Relaxed structures: Zn0.25Cd0.75Se/Cd0.125Mg0.875Se on Zn0.25Cd0.75Se(001)

Each layer is strained to the substrate's lattice, and an alloy is one quasirandom cell.

Bulk Cd0.125Mg0.875Se, strained in its (001) plane (2 Cd, 14 Mg and 16 Se atoms), relaxed in r2SCAN+rVV10:
32
Lattice="8.4825 0 0 0 8.4825 0 0 0 11.7693" pbc="T T T"
Mg 4.228 4.243 0.708
Cd 0.015 8.474 0.719
Mg 4.243 8.479 0.697
Mg 0.002 4.243 0.751
Se 2.125 4.24 2.203
Se 6.349 4.305 2.169
Se 6.313 8.429 2.208
Se 2.185 8.48 2.236
Mg 2.121 2.123 3.672
Cd 6.353 2.136 3.692
Mg 2.123 6.356 3.679
Mg 6.359 6.359 3.724
Se 0.052 2.121 5.194
Se 4.181 2.123 5.207
Se 0.009 6.361 5.157
Se 4.232 6.359 5.167
Mg 0.002 4.25 6.639
Mg 4.238 4.25 6.639
Mg 0.002 8.474 6.635
Mg 4.238 8.473 6.639
Se 6.364 -0.001 8.092
Se 2.123 4.245 8.094
Se 6.36 4.241 8.085
Se 2.118 8.481 8.1
Mg 2.123 2.123 9.549
Mg 2.126 6.362 9.548
Mg 6.36 6.36 9.55
Mg 6.36 2.122 9.551
Se 4.242 2.121 11.019
Se 0 2.176 10.993
Se 0.005 6.299 10.981
Se 4.24 6.36 11.011

A superlattice of the two layers (21 Cd, 20 Mg, 48 Se and 7 Zn atoms), relaxed in r2SCAN:
96
Lattice="8.4825 0 0 0 8.4825 0 0 0 35.6313" pbc="T T T"
Cd 0.068 4.258 0.742
Cd 4.165 4.26 0.774
Zn 0.066 8.471 0.778
Cd 4.178 8.463 0.771
Se 6.474 8.466 2.107
Se 6.364 4.263 2.208
Se 2.013 8.47 2.327
Se 2.107 4.258 2.428
Zn 2.094 2.103 3.686
Cd 6.372 2.095 3.683
Zn 2.095 6.384 3.729
Cd 6.375 6.395 3.746
Se 0.107 2.121 5.124
Se 4.122 2.11 5.089
Se 0.12 6.362 5.188
Se 4.112 6.37 5.151
Cd 0.062 0.026 6.721
Cd 4.175 0.025 6.711
Cd 0.054 4.214 6.731
Cd 4.167 4.213 6.717
Se 6.36 0.003 8.197
Se 6.358 4.24 8.229
Se 2.12 0.113 8.364
Se 2.105 4.117 8.396
Zn 2.099 2.093 9.816
Cd 6.393 2.103 9.807
Cd 2.1 6.371 9.794
Cd 6.401 6.381 9.797
Se 4.126 2.11 11.199
Se 0.124 2.005 11.305
Se 4.242 6.365 11.31
Se 0.02 6.476 11.415
Zn 0.072 0.028 12.818
Cd 4.17 0.031 12.834
Cd 0.07 4.209 12.797
Cd 4.156 4.202 12.804
Se 6.477 0.033 14.153
Se 6.353 4.219 14.242
Se 2.008 0.013 14.389
Se 2.116 4.231 14.477
Zn 2.101 6.382 15.749
Cd 6.365 6.393 15.726
Zn 2.101 2.103 15.78
Cd 6.365 2.098 15.788
Se 4.12 2.102 17.214
Se 0.108 2.17 17.225
Se 0.103 6.311 17.18
Se 4.124 6.387 17.172
Mg 4.183 4.257 18.635
Mg 0.046 4.254 18.704
Cd 0.05 8.468 18.705
Mg 4.184 8.473 18.666
Se 6.341 4.304 20.056
Se 6.296 8.427 20.125
Se 2.134 4.25 20.195
Se 2.188 8.477 20.266
Cd 6.349 2.142 21.619
Mg 6.352 6.348 21.634
Mg 2.127 2.138 21.66
Mg 2.129 6.347 21.681
Se 0.038 2.124 23.149
Se 4.256 6.357 23.124
Se 8.467 6.36 23.106
Se 4.196 2.127 23.168
Mg 4.244 4.253 24.592
Mg 8.482 4.253 24.589
Mg 4.243 8.472 24.591
Mg 8.481 8.472 24.588
Se 2.126 4.245 26.037
Se 6.359 4.241 26.037
Se 6.361 -0.001 26.051
Se 2.122 8.48 26.051
Mg 2.138 2.129 27.501
Mg 6.35 2.128 27.502
Mg 2.138 6.355 27.499
Mg 6.349 6.354 27.501
Se 0.001 2.182 28.924
Se 0.004 6.294 28.912
Se 4.246 2.136 28.987
Se 4.242 6.347 28.977
Cd 0.009 8.474 30.416
Mg 4.245 8.479 30.416
Mg 0.005 4.244 30.452
Mg 4.242 4.246 30.477
Se 2.104 4.242 31.931
Se 6.385 4.301 31.923
Se 6.317 8.424 31.919
Se 2.18 8.481 31.927
Mg 2.101 2.109 33.372
Cd 6.395 2.113 33.435
Mg 2.104 6.373 33.383
Mg 6.396 6.374 33.456
Se 4.22 6.357 34.805
Se 4.166 2.126 34.86
Se 0.042 6.486 34.91
Se 0.088 2 34.96
